Relaxed structures from a DFT study of the aqueous cleavage of the B-O bond of B(OH)F-OSi(OH)3 (a cluster model of borosilicate glass) by water (helped by H3PO4); 3 further explicit waters

They can include metastable forms and fragments. Learned potentials proposed many of the starting structures.

The reactants' complex (1 B, 1 F, 15 H, 13 O, 1 P and 1 Si atoms, singlet), relaxed in B3LYP-D4 in a continuum of water:
32
pbc="F F F"
O 0.803 1.424 -0.876
Si -0.508 2.241 -0.345
O -1.849 1.343 -0.549
O -0.639 3.617 -1.201
O -0.282 2.622 1.239
B -0.109 2.039 2.452
O -0.229 0.728 2.754
F 0.232 2.86 3.474
O -2.715 -2.916 -2.069
O 0.464 -1.14 -1.25
P -0.124 -1.826 0.051
O 1.063 -2.361 0.916
O -0.786 -3.14 -0.437
O -1.022 -0.879 0.787
O 2.956 1.47 0.574
O 2.265 -0.55 2.355
O -1.427 -0.958 -3.424
H 1.667 1.48 -0.349
H -1.793 0.458 -0.116
H -1.384 4.216 -1.04
H -0.533 0.127 2.019
H -3.517 -2.565 -1.652
H -2.373 -2.188 -2.652
H 0.64 -0.149 -1.148
H 1.556 -1.676 1.479
H -1.6 -3.051 -1.075
H 2.831 0.733 1.215
H 3.764 1.255 0.083
H 2.866 -0.869 3.047
H 1.52 -0.112 2.816
H -0.674 -0.989 -2.801
H -1.062 -1.242 -4.276

The products' complex (1 B, 1 F, 15 H, 13 O, 1 P and 1 Si atoms, singlet), relaxed in B3LYP-D4 in a continuum of water:
32
pbc="F F F"
O 3.92 2.502 0.381
Si 2.683 1.535 -0.069
O 2.505 0.263 0.972
O 3.135 1.002 -1.543
O 1.302 2.397 -0.063
B -0.009 -0.562 -2.448
O 1.279 -0.95 -2.309
F -0.261 0.393 -3.37
O -1.034 -1.081 -1.719
O -0.688 -1.43 0.874
P -0.798 -0.055 1.65
O -1.974 -0.186 2.664
O -0.92 1.091 0.697
O 0.446 0.024 2.596
O -4.22 -0.259 1.4
O -3.028 0.55 -0.993
O 1.934 -2.18 -0.013
H 3.797 3.099 1.134
H 2.476 -0.658 0.6
H 2.546 0.347 -1.975
H 1.468 -1.551 -1.541
H -2.319 0.971 -0.451
H -1.868 -0.541 -1.716
H -0.824 -1.354 -0.117
H -2.897 -0.24 2.215
H 0.457 1.939 0.187
H 1.305 0.144 2.082
H -3.948 -0.019 0.482
H -3.419 1.258 -1.527
H -4.588 -1.155 1.336
H 2.432 -3.006 0.085
H 1.11 -2.287 0.499

An intermediate (1 B, 1 F, 15 H, 13 O, 1 P and 1 Si atoms, singlet), relaxed in B3LYP-D4 in a continuum of water:
32
pbc="F F F"
O -0.577 1.432 -3.502
Si -0.317 1.139 -1.915
O -1.033 2.258 -0.936
O 1.308 1.203 -1.767
O -0.969 -0.283 -1.52
B -0.923 -1.099 -0.352
O -2.299 -1.102 0.295
F -0.631 -2.44 -0.646
O -3.1 1.329 0.62
O 2.109 -2.008 0.741
P 1.077 -1.189 1.593
O 1.816 0.047 2.233
O 0.045 -0.548 0.621
O 0.509 -2.043 2.669
O -2.172 -2.321 2.55
O 2.417 2.022 0.56
O 2.653 -1.201 -1.645
H -1.458 1.262 -3.869
H -2.433 1.802 0.068
H 1.696 1.55 -0.923
H 2.211 -0.329 -1.781
H -3.956 1.502 0.198
H -2.312 -1.6 1.193
H 2.34 -1.654 -0.19
H 2.074 0.782 1.603
H -2.667 -0.159 0.443
H -1.186 -2.295 2.673
H -2.401 -3.26 2.474
H -0.845 3.201 -1.061
H 3.371 2.177 0.465
H 2.054 2.861 0.89
H 3.598 -1.035 -1.782

An intermediate (1 B, 1 F, 15 H, 13 O, 1 P and 1 Si atoms, singlet), relaxed in B3LYP-D4 in a continuum of water:
32
pbc="F F F"
O 1.766 1.652 0.771
Si 0.253 2.268 0.694
O -0.226 2.335 -0.893
O 0.259 3.744 1.395
O -0.874 1.395 1.412
B -1.204 0.302 2.268
O -2.518 -0.195 1.911
F -1.106 0.631 3.636
O 0.049 -2.626 -4.185
O -1.762 -2.159 -2.408
P -1.424 -1.082 -1.336
O -2.747 -0.982 -0.516
O -1.223 0.239 -2.168
O -0.231 -1.387 -0.479
O 2.2 -0.265 -1.008
O 2.157 -0.145 2.851
O -0.203 -0.869 2.081
H 2 0.95 0.093
H 0.303 2.859 -1.516
H 0.944 4.381 1.143
H -2.817 -0.9 2.505
H 0.078 -1.929 -4.862
H 0.93 -2.611 -3.777
H -1.043 -2.33 -3.113
H -2.663 -0.668 0.461
H -0.845 1.028 -1.675
H 1.357 -0.765 -0.877
H 2.905 -0.878 -0.748
H 2.87 -0.765 2.633
H 2.231 0.583 2.192
H 0.743 -0.666 2.404
H -0.16 -1.146 1.111

An intermediate (1 B, 1 F, 15 H, 13 O, 1 P and 1 Si atoms, singlet), relaxed in B3LYP-D4 in a continuum of water:
32
pbc="F F F"
O 2.874 0.626 -0.224
Si 1.682 1.698 -0.54
O 2.339 2.674 -1.675
O 1.292 2.587 0.777
O 0.302 0.968 -1.038
B 0.019 0.112 -2.211
O 0.972 -1.008 -2.211
F 0.193 0.885 -3.406
O -1.344 -0.405 -2.152
O -2.106 -0.709 2.012
P -1.528 0.741 1.955
O -2.455 1.592 2.906
O -1.749 1.298 0.509
O -0.118 0.871 2.422
O 1.771 -0.96 1.777
O -1.774 -2.061 -0.15
O 0.813 -2.405 -0.14
H 2.678 -0.004 0.504
H 1.763 3.307 -2.128
H 0.816 2.104 1.491
H 0.856 -1.574 -2.989
H -1.709 -1.439 -0.942
H -2.002 0.302 -2.22
H -2.014 -1.266 1.16
H -3.413 1.525 2.743
H -0.967 1.171 -0.133
H 1.071 -0.359 2.14
H 2.201 -1.387 2.534
H -2.412 -2.756 -0.375
H -0.19 -2.425 -0.033
H 0.948 -1.826 -1.013
H 1.19 -1.88 0.648
